Relaxed surfaces of CsZnAlTe3 (P2221)

Miller indices refer to the conventional cell with roughly a = 6.1 Å, b = 10.6 Å, c = 6.1 Å. A slab's termination, or an adsorbate's site, needn't be the most stable one. Unless it was free, the lattice is the bulk crystal's, which may come from another functional.

A (010) slab (4 Al, 4 Cs, 12 Te and 4 Zn atoms), relaxed in r2SCAN+rVV10 with the first 14 atoms held:
24
Lattice="5.9981 0 0 0 6.0075 0 0 0 37.9007" pbc="T T F"
Te 0 1.501 13.57
Te 2.999 4.507 13.57
Al 4.499 3.004 15.148
Zn 1.5 0 15.193
Te 3.037 1.528 16.632
Te 5.96 4.48 16.632
Cs 0 1.479 18.95
Cs 2.999 4.528 18.95
Te 2.961 1.528 21.269
Te 0.038 4.48 21.269
Zn 4.499 0 22.708
Al 1.5 3.004 22.752
Te 0 1.501 24.331
Te 2.999 4.507 24.331
Cs 3.079 4.56 8.428
Te 2.989 1.544 10.448
Te 0.064 4.523 10.452
Zn 4.517 0.024 11.916
Al 1.484 2.991 11.942
Al 4.483 3.016 25.958
Zn 1.518 5.984 25.985
Te 3.063 1.484 27.449
Te 5.988 4.464 27.453
Cs 0.08 1.447 29.472
